Relaxed structures from a DFT study of interstitial H near the interface of nitrided SiO2 on 4H-SiC(11-20)

They can include metastable forms and reference structures, such as a clean host or a free molecule. Learned potentials proposed many of the starting structures, and made any amorphous part.

A periodic cell (C68H5N12O60Si107, charge -1), relaxed in r2SCAN:
252
Lattice="10.6618 0 0 0 10.0772 0 0.2082 1.0451 27.3764" pbc="T T T"
Si 2.603 0.157 0.611
C 2.687 2.098 0.588
Si 0.927 2.873 0.649
Si 8.006 0.424 0.731
Si 9.922 5.387 0.68
Si 6.215 7.908 0.749
C 6.299 9.763 0.731
Si 6.255 2.873 0.786
N 6.269 4.593 0.8
N 4.673 7.149 0.774
Si 0.906 7.831 0.782
N 7.848 2.158 0.922
N 0.84 4.633 0.861
N 9.985 7.132 0.916
N 0.973 9.594 0.866
H 3.978 4.946 1.471
C 0.018 2.124 2.148
C 8.905 4.678 2.129
Si 7.109 5.288 2.137
Si 3.688 7.712 2.108
C 3.599 9.651 2.128
Si 0.053 0.233 2.181
Si 5.348 0.285 2.207
Si 3.547 2.718 2.227
Si 8.89 2.79 2.181
Si 1.769 5.261 2.22
C 1.878 7.139 2.203
C 7.19 7.183 2.177
Si 8.956 7.795 2.19
C 8.945 9.7 2.16
C 5.322 2.163 2.258
C 3.471 4.573 2.346
Si 2.702 0.197 3.707
Si 8.046 0.248 3.731
Si 0.896 2.744 3.731
C 6.256 4.66 3.739
Si 9.787 5.281 3.725
C 4.502 7.157 3.739
Si 0.957 7.781 3.741
Si 6.278 7.789 3.728
C 0.921 9.673 3.748
C 6.264 9.689 3.735
C 2.665 2.09 3.754
C 8.041 2.151 3.759
Si 6.247 2.774 3.76
C 0.889 4.638 3.77
Si 4.467 5.262 3.764
C 9.823 7.181 3.756
Si 0.043 0.23 5.282
Si 5.377 0.234 5.27
C 5.362 2.13 5.297
C 10.689 2.124 5.287
Si 3.579 2.742 5.28
Si 8.916 2.758 5.29
C 3.583 4.632 5.31
C 8.909 4.647 5.28
Si 1.806 5.263 5.285
Si 7.137 5.281 5.272
C 1.829 7.161 5.288
C 7.159 7.174 5.282
Si 3.609 7.782 5.264
Si 8.935 7.795 5.282
C 3.6 9.671 5.268
C 8.927 9.684 5.281
C 2.699 2.123 6.832
C 8.03 2.131 6.837
Si 0.923 2.748 6.818
Si 6.252 2.756 6.822
C 0.922 4.638 6.832
C 6.256 4.644 6.826
Si 4.478 5.268 6.827
Si 9.81 5.274 6.812
C 4.49 7.165 6.823
C 9.822 7.168 6.825
Si 0.938 7.788 6.815
Si 6.266 7.792 6.809
C 0.932 9.677 6.832
C 6.262 9.681 6.818
Si 2.709 10.305 6.81
Si 8.039 10.314 6.816
Si 5.375 10.314 8.348
C 5.366 2.131 8.362
C 10.699 2.126 8.367
Si 3.59 2.752 8.366
Si 8.922 2.752 8.367
C 3.592 4.641 8.372
C 8.924 4.641 8.362
Si 1.815 5.27 8.358
Si 7.149 5.276 8.353
C 1.828 7.166 8.355
C 7.159 7.169 8.35
Si 3.604 7.791 8.355
Si 8.935 7.791 8.352
C 3.598 9.681 8.362
C 8.932 9.68 8.363
Si 10.708 10.309 8.369
C 2.701 2.128 9.92
C 8.032 2.13 9.916
Si 0.921 2.747 9.903
Si 6.255 2.757 9.89
C 0.927 4.636 9.902
C 6.262 4.646 9.9
Si 4.487 5.275 9.896
Si 9.812 5.268 9.897
C 4.5 7.172 9.903
C 9.83 7.164 9.891
Si 0.947 7.788 9.888
Si 6.277 7.794 9.882
C 0.938 9.677 9.926
C 6.269 9.683 9.884
Si 2.714 10.309 9.907
Si 8.047 10.312 9.899
C 5.374 2.143 11.428
C 10.696 2.123 11.447
C 8.916 4.635 11.449
C 3.611 4.652 11.44
Si 1.825 5.262 11.427
Si 7.143 5.28 11.433
C 1.842 7.169 11.417
C 7.171 7.177 11.417
Si 3.624 7.794 11.444
Si 8.959 7.793 11.423
C 8.934 9.685 11.446
Si 5.392 10.318 11.412
Si 8.911 2.74 11.463
Si 3.584 2.759 11.457
C 3.604 9.691 11.458
Si 10.711 10.302 11.475
C 2.66 2.14 13.045
C 8.013 2.121 13.046
Si 0.884 2.716 13.012
Si 6.244 2.766 12.98
C 0.925 4.621 12.979
C 6.26 4.656 13.017
Si 4.475 5.285 12.996
Si 9.839 5.278 12.956
C 4.549 7.167 13.014
C 9.884 7.165 12.959
Si 0.992 7.784 12.972
Si 6.315 7.792 12.973
C 6.289 9.687 12.954
Si 2.702 10.332 13.005
Si 8.067 10.293 13.013
C 0.947 9.672 13.081
N 2.012 7.102 14.243
N 10.57 2.001 14.33
N 5.219 2.139 14.261
N 3.487 4.622 14.316
N 7.319 7.134 14.277
Si 1.878 5.366 14.409
Si 8.934 7.812 14.437
N 9.01 9.575 14.355
Si 5.345 10.453 14.371
Si 8.986 2.76 14.539
Si 3.638 2.87 14.471
C 8.995 4.663 14.546
Si 7.239 5.375 14.461
Si 3.589 7.817 14.477
C 3.648 9.683 14.484
Si 10.601 10.325 14.567
H 3.138 10.037 15.39
O 6.355 10.12 15.578
O 0.915 5.15 15.73
H 8.408 2.269 15.809
O 6.466 4.921 15.809
O 9.639 7.104 15.751
Si 9.975 5.493 15.917
O 4.195 7.322 15.903
O 3.146 2.522 16.004
O 0.462 9.9 16.084
O 4.165 4.685 17.129
Si 5.749 5.048 17.231
Si 6.418 10.024 17.159
Si 3.346 3.324 17.418
O 9.542 5.044 17.411
Si 4.656 7.599 17.425
O 5.168 9.118 17.624
O 7.811 9.364 17.572
Si 0.566 9.988 17.718
O 6.423 1.421 17.767
O 5.856 6.566 17.762
O 0.415 1.462 18.117
O 1.916 3.595 18.089
O 6.416 4.002 18.258
O 1.995 9.465 18.274
O 4.232 2.504 18.509
O 3.439 7.347 18.454
O 10.113 9.161 18.569
Si 5.841 2.564 18.72
Si 0.968 2.67 19.022
Si 9.89 5.028 18.99
Si 8.556 9.298 19
O 0.448 6.06 19.294
Si 2.781 8.524 19.347
O 10.345 3.546 19.455
O 7.916 8.027 19.758
O 8.636 5.499 19.909
O 8.286 10.598 19.938
O 3.996 9.293 20.078
O 6.319 2.323 20.225
O 1.85 2.152 20.266
O 1.804 7.925 20.488
Si 0.68 6.8 20.725
Si 8.452 6.884 20.757
Si 7.235 1.213 20.974
O 9.923 7.421 21.211
Si 4.601 9.755 21.508
O 6.183 10.155 21.476
O 3.757 1.008 21.846
Si 2.371 1.817 21.75
O 1.065 5.715 21.865
O 7.471 6.68 22.006
O 8.1 1.989 22.103
O 1.17 0.974 22.441
O 2.677 3.148 22.621
O 9.732 4.129 22.647
O 4.373 8.564 22.559
O 7.032 4.248 22.847
Si 8.353 3.315 23.019
Si 0.235 5.173 23.157
Si 6.862 5.815 23.255
O 5.322 6.299 23.504
Si 4.938 7.849 23.914
O 10.253 6.395 23.959
Si 0.969 10.869 24.04
Si 2.343 3.379 24.194
O 1.283 4.582 24.223
O 6.354 8.534 24.2
O 10.075 10.79 24.372
O 1.807 9.6 24.521
O 8.555 2.857 24.564
O 7.769 5.959 24.59
O 1.59 2.082 24.788
O 8.904 8.281 24.931
O 7.548 10.57 24.936
O 3.625 3.644 25.109
Si 9.135 6.69 25.073
O 3.862 8.22 25.071
Si 8.858 1.393 25.175
Si 7.484 8.987 25.226
Si 2.763 9.187 25.76
O 9.544 6.167 26.55
O 3.316 10.507 26.588
Si 4.019 3.94 26.659
O 9.138 1.336 26.758
O 5.581 3.436 26.849
H 0.388 3.604 26.792
O 1.815 8.37 26.78
O 7.24 8.605 26.76
O 4.022 5.538 26.903
Si 5.39 6.565 26.917
H 5.962 1.046 27.209

A periodic cell (C68H5N12O60Si107, charge +1), relaxed in r2SCAN:
252
Lattice="10.6618 0 0 0 10.0772 0 0.2082 1.0451 27.3764" pbc="T T T"
Si 6.631 3.169 0.25
C 2.772 2.135 0.542
Si 2.646 0.16 0.591
Si 0.969 2.892 0.614
Si 8.006 0.405 0.706
Si 9.963 5.404 0.674
Si 6.194 7.839 0.716
C 6.281 9.728 0.725
N 7.901 2.224 0.821
N 0.886 4.653 0.835
N 6.264 4.7 0.823
Si 4.571 5.321 0.762
Si 0.94 7.851 0.764
N 1.008 9.617 0.842
N 4.621 7.054 0.911
N 10.01 7.151 0.887
H 5.663 2.194 1.388
C 0.057 2.142 2.115
C 8.946 4.687 2.118
C 3.596 9.638 2.138
C 8.954 9.729 2.142
Si 0.079 0.251 2.164
Si 3.544 2.748 2.216
Si 8.941 2.809 2.177
C 3.599 4.643 2.203
Si 1.819 5.28 2.197
Si 7.193 5.321 2.212
C 1.866 7.154 2.217
C 7.206 7.195 2.154
Si 3.631 7.748 2.222
Si 8.982 7.817 2.174
Si 5.344 0.197 2.265
C 5.257 2.063 2.378
Si 2.704 0.218 3.722
Si 8.066 0.248 3.736
C 2.674 2.122 3.732
C 8.066 2.154 3.715
Si 0.911 2.761 3.73
C 0.94 4.652 3.74
C 6.286 4.666 3.729
Si 9.83 5.3 3.732
C 9.826 7.199 3.742
C 0.927 9.693 3.735
Si 6.285 2.776 3.773
Si 4.494 5.28 3.763
C 4.515 7.175 3.768
Si 0.954 7.8 3.757
Si 6.299 7.793 3.753
C 6.289 9.672 3.755
Si 0.055 0.243 5.287
Si 5.391 0.24 5.291
C 0.043 2.138 5.27
C 5.384 2.14 5.284
Si 3.597 2.755 5.281
Si 8.938 2.766 5.285
C 3.605 4.644 5.283
C 8.94 4.655 5.263
Si 1.827 5.28 5.288
Si 7.166 5.286 5.291
C 1.838 7.176 5.285
C 7.176 7.174 5.28
Si 3.617 7.8 5.299
Si 8.947 7.806 5.29
C 3.609 9.691 5.265
C 8.94 9.695 5.273
C 2.715 2.137 6.818
C 8.045 2.142 6.816
Si 0.938 2.762 6.821
Si 6.268 2.765 6.83
C 0.941 4.65 6.818
C 6.273 4.652 6.817
Si 4.495 5.281 6.829
Si 9.829 5.285 6.82
C 4.501 7.177 6.828
C 9.834 7.179 6.817
Si 0.948 7.802 6.827
Si 6.277 7.801 6.823
C 0.943 9.691 6.824
C 6.275 9.69 6.818
Si 2.718 10.321 6.823
Si 8.051 10.324 6.824
C 7.169 7.178 8.347
C 5.379 2.14 8.354
C 10.712 2.137 8.355
Si 3.603 2.763 8.37
Si 8.936 2.762 8.368
C 3.605 4.651 8.358
C 8.938 4.65 8.353
Si 1.829 5.282 8.363
Si 7.163 5.285 8.362
C 1.837 7.177 8.352
Si 3.612 7.803 8.371
Si 8.945 7.801 8.36
C 3.608 9.692 8.359
C 8.942 9.691 8.356
Si 5.385 10.323 8.359
Si 10.718 10.321 8.376
C 2.711 2.139 9.911
C 8.043 2.139 9.904
Si 0.931 2.757 9.906
Si 6.265 2.767 9.895
C 0.937 4.646 9.894
C 6.272 4.655 9.894
Si 4.497 5.285 9.9
Si 9.823 5.278 9.902
C 4.508 7.182 9.903
C 9.838 7.174 9.887
Si 0.954 7.798 9.895
Si 6.285 7.804 9.891
C 0.946 9.688 9.921
C 6.277 9.692 9.882
Si 2.721 10.32 9.914
Si 8.055 10.322 9.903
C 10.704 2.132 11.44
C 5.381 2.151 11.422
C 8.923 4.644 11.444
C 3.618 4.66 11.433
Si 1.832 5.271 11.432
Si 7.15 5.29 11.44
C 1.848 7.178 11.414
C 7.177 7.186 11.415
Si 8.964 7.803 11.428
C 8.94 9.695 11.44
Si 5.398 10.327 11.419
Si 8.92 2.75 11.464
Si 3.592 2.768 11.46
Si 3.629 7.802 11.453
C 3.611 9.699 11.456
Si 10.717 10.312 11.479
C 2.666 2.148 13.039
C 8.02 2.13 13.039
Si 0.891 2.725 13.013
Si 6.251 2.775 12.982
C 0.93 4.628 12.976
C 6.265 4.664 13.015
Si 4.48 5.293 13
Si 9.843 5.286 12.961
C 4.552 7.176 13.014
C 9.887 7.174 12.956
Si 0.994 7.792 12.975
Si 6.318 7.801 12.978
C 6.293 9.696 12.954
Si 2.705 10.34 13.009
Si 8.069 10.302 13.013
C 0.951 9.68 13.077
N 2.013 7.108 14.237
N 10.574 2.007 14.324
N 5.224 2.145 14.256
N 3.491 4.629 14.312
N 7.322 7.141 14.275
N 9.01 9.582 14.348
Si 1.88 5.374 14.414
Si 8.935 7.821 14.439
Si 5.348 10.459 14.377
Si 8.991 2.769 14.54
Si 3.643 2.876 14.472
C 8.997 4.671 14.547
Si 7.24 5.382 14.468
Si 3.588 7.824 14.482
C 3.651 9.689 14.485
Si 10.598 10.332 14.566
H 3.14 10.045 15.391
O 6.353 10.122 15.586
O 0.916 5.156 15.73
O 9.643 7.114 15.748
H 8.408 2.27 15.804
O 6.458 4.929 15.808
Si 9.977 5.503 15.92
O 4.181 7.313 15.904
O 3.145 2.52 15.998
O 0.442 9.894 16.08
O 4.153 4.68 17.13
Si 5.737 5.047 17.231
Si 6.392 10.012 17.168
Si 3.334 3.319 17.416
O 9.534 5.061 17.415
Si 4.635 7.591 17.428
O 5.128 9.118 17.62
O 7.766 9.321 17.597
Si 0.526 9.969 17.715
O 6.415 1.404 17.789
O 5.838 6.564 17.77
O 0.373 1.442 18.119
O 1.896 3.574 18.079
O 6.407 3.997 18.254
O 1.953 9.442 18.27
O 4.219 2.502 18.514
O 3.42 7.333 18.462
O 10.078 9.137 18.572
Si 5.828 2.563 18.719
Si 0.935 2.657 19.003
Si 9.87 5.021 18.994
Si 8.525 9.274 19.014
O 0.431 6.045 19.321
Si 2.744 8.51 19.336
O 10.319 3.537 19.451
O 7.888 8.021 19.814
O 8.619 5.487 19.927
O 8.267 10.583 19.948
O 3.945 9.315 20.059
O 6.305 2.329 20.232
O 1.809 2.14 20.262
O 1.791 7.912 20.506
Si 0.665 6.791 20.741
Si 8.441 6.864 20.781
Si 7.206 1.198 20.961
O 9.907 7.402 21.248
Si 4.561 9.777 21.47
O 6.146 10.143 21.467
Si 2.35 1.826 21.731
O 3.742 1.033 21.852
O 1.043 5.713 21.904
O 8.056 1.95 22.13
O 7.487 6.629 22.065
O 1.174 0.972 22.466
O 4.302 8.579 22.533
O 2.641 3.167 22.606
O 9.691 4.103 22.648
O 7.006 4.214 22.948
Si 8.33 3.271 23.027
Si 0.187 5.149 23.157
Si 6.839 5.79 23.295
O 5.302 6.294 23.563
Si 4.936 7.875 23.83
O 10.169 6.345 23.985
O 6.393 8.517 24.058
Si 1.034 10.842 24.058
Si 2.317 3.388 24.17
O 1.21 4.543 24.248
O 10.145 10.719 24.439
O 1.914 9.584 24.52
O 8.577 2.795 24.575
O 7.67 5.958 24.705
O 1.667 2.055 24.815
O 7.559 10.523 24.998
O 3.613 3.75 25.065
Si 9.088 6.65 25.114
O 4.014 8.211 25.136
O 8.88 8.249 25.057
Si 8.896 1.33 25.169
Si 7.428 8.936 25.189
Si 2.858 9.168 25.758
Si 4.059 4.022 26.579
O 9.5 6.107 26.596
O 6.903 8.432 26.63
O 3.409 10.484 26.612
O 5.7 3.582 26.678
O 9.152 1.319 26.765
H 0.446 3.612 26.754
O 4.14 5.641 26.82
O 1.898 8.369 26.794
H 5.927 11.11 27.22

A periodic cell (C68H5N12O60Si107, charge +1), relaxed in r2SCAN:
252
Lattice="10.6618 0 0 0 10.0772 0 0.2082 1.0451 27.3764" pbc="T T T"
C 2.731 2.138 0.541
Si 2.639 0.164 0.579
Si 0.944 2.883 0.636
Si 4.765 5.347 0.647
Si 8.043 0.405 0.72
Si 9.941 5.397 0.676
Si 6.241 7.847 0.708
C 6.321 9.707 0.695
Si 6.291 2.831 0.773
Si 0.939 7.845 0.764
N 1.013 9.606 0.849
N 7.872 2.153 0.909
N 6.277 4.599 0.881
N 0.874 4.654 0.88
N 4.659 7.044 0.9
N 10.015 7.143 0.901
H 3.126 4.842 1.161
C 0.048 2.132 2.132
C 8.946 4.674 2.133
C 3.624 9.663 2.115
Si 0.083 0.241 2.171
Si 5.386 0.264 2.195
C 5.352 2.154 2.234
Si 3.577 2.691 2.186
Si 8.919 2.782 2.183
C 3.533 4.617 2.177
Si 7.195 5.299 2.211
C 1.874 7.157 2.23
C 7.219 7.183 2.154
Si 3.649 7.761 2.203
Si 8.993 7.811 2.187
C 8.971 9.708 2.158
Si 1.704 5.303 2.283
Si 2.721 0.216 3.713
Si 8.075 0.256 3.737
C 2.694 2.119 3.718
C 8.064 2.161 3.748
Si 0.912 2.743 3.732
C 6.271 4.67 3.736
Si 9.801 5.293 3.749
Si 6.309 7.814 3.735
C 0.94 9.696 3.741
C 6.29 9.701 3.724
Si 6.27 2.77 3.763
C 0.906 4.64 3.79
Si 4.505 5.321 3.754
C 4.519 7.193 3.753
C 9.833 7.191 3.755
Si 0.955 7.811 3.771
C 3.6 4.65 5.25
Si 0.059 0.245 5.292
Si 5.397 0.246 5.276
C 0.046 2.138 5.278
C 5.381 2.143 5.282
Si 3.602 2.754 5.271
Si 8.933 2.766 5.297
C 8.923 4.657 5.278
Si 1.82 5.285 5.308
Si 7.152 5.293 5.295
C 1.841 7.179 5.292
C 7.172 7.186 5.273
Si 3.617 7.809 5.297
Si 8.949 7.81 5.295
C 3.616 9.693 5.26
C 8.944 9.697 5.277
C 2.717 2.144 6.811
C 8.046 2.144 6.828
Si 0.938 2.763 6.825
Si 6.269 2.767 6.828
C 0.937 4.652 6.829
C 6.267 4.657 6.82
Si 4.494 5.286 6.82
Si 9.823 5.289 6.828
C 4.502 7.18 6.822
C 9.834 7.182 6.822
Si 0.948 7.806 6.833
Si 6.279 7.809 6.819
C 0.947 9.694 6.827
C 6.276 9.695 6.81
Si 2.722 10.325 6.819
Si 8.054 10.327 6.826
C 3.603 4.655 8.349
C 7.169 7.182 8.345
C 5.379 2.144 8.352
C 10.713 2.14 8.358
Si 3.604 2.766 8.367
Si 8.935 2.765 8.375
C 8.935 4.654 8.358
Si 1.826 5.285 8.369
Si 7.161 5.29 8.364
C 1.838 7.18 8.355
Si 3.613 7.806 8.369
Si 8.945 7.805 8.364
C 3.61 9.696 8.355
C 8.944 9.694 8.358
Si 5.387 10.328 8.355
Si 10.72 10.324 8.379
C 2.712 2.142 9.908
C 8.043 2.142 9.91
Si 0.932 2.76 9.909
Si 6.266 2.77 9.895
C 0.937 4.649 9.898
C 6.271 4.658 9.894
Si 4.497 5.288 9.896
Si 9.822 5.282 9.906
C 4.509 7.185 9.9
C 9.838 7.177 9.889
Si 0.954 7.802 9.898
Si 6.286 7.808 9.889
C 0.947 9.691 9.922
C 6.278 9.695 9.879
Si 2.723 10.323 9.913
Si 8.056 10.325 9.905
C 10.705 2.135 11.441
C 5.382 2.154 11.421
C 8.923 4.647 11.446
C 3.618 4.663 11.43
Si 1.832 5.274 11.434
Si 7.15 5.293 11.44
C 1.849 7.181 11.415
C 7.178 7.189 11.414
Si 8.965 7.806 11.43
C 8.941 9.698 11.442
Si 5.399 10.33 11.417
Si 3.593 2.771 11.459
Si 8.92 2.753 11.468
Si 3.63 7.806 11.452
C 3.612 9.702 11.454
Si 10.718 10.315 11.481
C 8.02 2.132 13.041
C 2.668 2.151 13.037
Si 0.892 2.728 13.015
Si 6.252 2.777 12.983
C 0.931 4.632 12.977
C 6.266 4.667 13.014
Si 4.482 5.296 12.998
Si 9.844 5.289 12.963
C 4.553 7.179 13.012
C 9.888 7.177 12.958
Si 0.995 7.795 12.977
Si 6.319 7.804 12.978
C 6.294 9.699 12.952
Si 2.707 10.343 13.009
Si 8.071 10.305 13.015
C 0.952 9.683 13.077
N 2.015 7.112 14.238
N 10.575 2.01 14.325
N 5.225 2.148 14.255
N 3.492 4.632 14.309
N 7.323 7.144 14.273
N 9.011 9.585 14.348
Si 1.882 5.377 14.414
Si 8.936 7.823 14.441
Si 5.349 10.462 14.376
Si 8.992 2.771 14.542
Si 3.644 2.879 14.472
C 8.998 4.674 14.546
Si 7.241 5.384 14.468
Si 3.59 7.827 14.482
C 3.652 9.692 14.483
Si 10.601 10.334 14.568
H 3.141 10.047 15.389
O 6.355 10.121 15.582
O 0.918 5.159 15.73
O 9.644 7.115 15.748
H 8.41 2.274 15.807
O 6.458 4.929 15.805
Si 9.978 5.504 15.92
O 4.188 7.317 15.902
O 3.145 2.524 15.997
O 0.448 9.894 16.078
O 4.156 4.681 17.127
Si 5.739 5.047 17.231
Si 6.398 10.013 17.165
Si 3.336 3.32 17.417
O 9.534 5.055 17.41
Si 4.641 7.593 17.427
O 5.136 9.118 17.619
O 7.777 9.328 17.588
Si 0.535 9.97 17.713
O 6.417 1.408 17.781
O 5.844 6.564 17.766
O 0.384 1.443 18.115
O 1.899 3.577 18.081
O 6.41 3.997 18.251
O 1.962 9.441 18.266
O 4.222 2.501 18.511
O 3.424 7.332 18.457
O 10.086 9.138 18.568
Si 5.831 2.563 18.716
Si 0.939 2.657 19.004
Si 9.87 5.018 18.99
Si 8.533 9.276 19.008
O 0.432 6.04 19.314
Si 2.748 8.506 19.335
O 10.319 3.533 19.446
O 7.895 8.02 19.8
O 8.617 5.484 19.916
O 8.274 10.585 19.941
O 3.951 9.305 20.06
O 6.309 2.326 20.228
O 1.81 2.142 20.265
O 1.79 7.908 20.499
Si 0.666 6.784 20.737
Si 8.439 6.862 20.77
Si 7.213 1.199 20.958
O 9.907 7.393 21.241
Si 4.57 9.777 21.467
O 6.155 10.14 21.459
Si 2.358 1.825 21.731
O 3.754 1.037 21.838
O 1.051 5.707 21.896
O 7.473 6.629 22.041
O 8.061 1.951 22.125
O 1.188 0.964 22.467
O 4.307 8.589 22.539
O 2.651 3.162 22.609
O 9.694 4.106 22.641
O 7.013 4.214 22.944
Si 8.336 3.27 23.029
Si 0.194 5.147 23.152
Si 6.849 5.791 23.288
O 5.313 6.303 23.562
Si 4.951 7.881 23.83
O 10.192 6.352 23.977
O 6.401 8.535 24.062
Si 1.037 10.837 24.059
Si 2.324 3.384 24.172
O 1.213 4.535 24.245
O 10.151 10.716 24.439
O 1.911 9.572 24.525
O 8.596 2.788 24.567
O 7.69 5.984 24.676
O 1.677 2.047 24.817
O 7.576 10.522 25.037
O 3.616 3.751 25.071
Si 9.105 6.652 25.105
O 4.024 8.21 25.14
O 8.903 8.254 25.054
Si 8.912 1.336 25.187
Si 7.449 8.932 25.19
Si 2.862 9.163 25.756
Si 4.072 3.976 26.589
O 9.539 6.121 26.582
O 6.922 8.393 26.626
O 3.407 10.483 26.608
O 9.197 1.327 26.778
O 5.622 3.471 26.818
H 0.414 3.646 26.771
O 4.184 5.627 26.819
O 1.916 8.36 26.808
H 5.995 11.087 27.174
